Relaxed point defects in HgCd7Te8 (F-43m)

Each is one defect in a periodic cell, named by the atoms that it adds and removes. Nearby atoms may have rearranged, and its site needn't be the most stable one. Unless it was free, the lattice is the bulk crystal's, which may come from another functional.

One Cd vacancy (Cd27Hg4Te32), relaxed in r2SCAN+rVV10:
63
Lattice="0 13.0366 0 -13.0366 0 0 -13.0366 13.0366 13.0366" pbc="T T T"
Cd -6.483 0.007 0.007
Cd -9.787 9.795 0.025
Cd -9.792 3.387 0.104
Cd -12.853 6.449 0.069
Cd -3.253 9.733 0.061
Cd -3.282 3.336 0.209
Te -8.184 1.593 1.593
Te -5.118 4.941 1.577
Te -1.641 8.041 1.612
Te -8.146 8.216 1.672
Te -11.404 11.379 1.746
Te -4.782 11.49 1.658
Te -11.519 4.736 1.783
Te -14.641 2.264 2.264
Cd -9.792 6.414 3.131
Cd -3.282 6.31 3.182
Cd -6.635 3.259 3.259
Cd -13.229 9.777 3.259
Cd -6.375 9.777 3.259
Cd -16.319 13.245 3.336
Cd -9.792 13.141 3.387
Te -14.641 4.254 4.254
Te -11.519 14.819 4.736
Te -11.404 8.176 4.772
Te -8.146 11.339 4.846
Te -8.184 4.925 4.925
Te -17.818 8.065 4.86
Te -14.678 11.514 4.906
Te -5.118 14.614 4.941
Cd -16.319 16.219 6.31
Cd -12.853 13.106 6.449
Cd -9.792 16.168 6.414
Cd -19.519 6.511 6.511
Cd -16.289 9.822 6.457
Cd -9.787 9.76 6.494
Hg -6.667 12.923 6.632
Hg -12.625 6.833 6.833
Te -14.678 14.649 8.041
Te -14.707 8.146 8.146
Te -8.153 8.125 8.125
Te -17.818 17.897 8.065
Te -17.918 11.377 8.178
Te -11.389 11.395 8.16
Te -21.183 14.709 8.216
Te -11.404 17.809 8.176
Cd -16.289 13.098 9.733
Cd -19.606 9.777 9.777
Cd -13.055 9.777 9.777
Cd -22.823 13.061 9.795
Cd -19.411 16.296 9.777
Cd -13.229 16.296 9.777
Cd -16.289 19.494 9.822
Cd -9.787 19.53 9.76
Te -21.183 17.883 11.339
Te -21.19 11.43 11.43
Te -14.707 11.409 11.409
Te -11.404 14.783 11.379
Te -24.426 21.196 11.395
Te -17.918 21.214 11.377
Te -17.818 14.695 11.49
Te -14.678 17.943 11.514
Hg -25.661 12.722 12.722
Hg -19.703 19.668 12.923

One interstitial Cu atom (Cd21CuHg3Te24), relaxed in r2SCAN+rVV10 with the lattice free:
49
Lattice="-6.54 -0.0073 6.5393 6.5378 -0.0001 6.5371 -19.6059 19.5904 -0.0077" pbc="T T T"
Te -1.516 1.581 1.519
Te -14.56 14.578 1.486
Te -4.863 4.931 1.646
Te -8.123 8.134 1.589
Te -11.383 11.409 1.692
Te -17.835 17.89 1.781
Cu -15.837 16.449 2.764
Cd -3.219 0.166 3.221
Cd -16.27 13.106 3.197
Cd -6.527 3.335 3.276
Cd -9.789 6.57 3.254
Cd -13.108 9.813 3.287
Cd -19.682 16.368 3.308
Te -8.227 11.41 4.847
Te -17.905 14.761 4.832
Te -14.855 17.891 4.761
Te -4.871 1.71 4.873
Te 1.59 1.748 4.95
Te -8.179 4.939 4.908
Te -1.643 4.932 4.864
Te -11.418 8.213 4.882
Te -4.906 8.223 4.909
Te -14.726 11.466 4.908
Te -11.457 14.742 4.921
Te -21.275 18.039 4.897
Cd -0.001 0.038 6.54
Cd -3.273 3.336 6.528
Cd -6.522 6.553 6.525
Cd -13.071 13.062 6.536
Cd -22.803 16.304 6.491
Cd -9.743 3.279 6.594
Cd -16.305 9.781 6.56
Cd -9.822 9.813 6.572
Cd -16.38 16.369 6.609
Te -1.618 1.711 8.157
Te -4.905 4.938 8.181
Te -8.162 8.194 8.163
Te -11.443 11.466 8.191
Te -14.696 14.732 8.16
Te -17.971 18.039 8.201
Cd -6.591 3.278 9.745
Cd -19.566 16.304 9.729
Cd -3.295 0.23 9.833
Cd -9.811 6.596 9.813
Cd -13.094 9.781 9.77
Cd -16.343 13.148 9.807
Hg -12.758 12.775 12.76
Hg -19.44 19.343 12.904
Hg -6.465 6.482 13.004
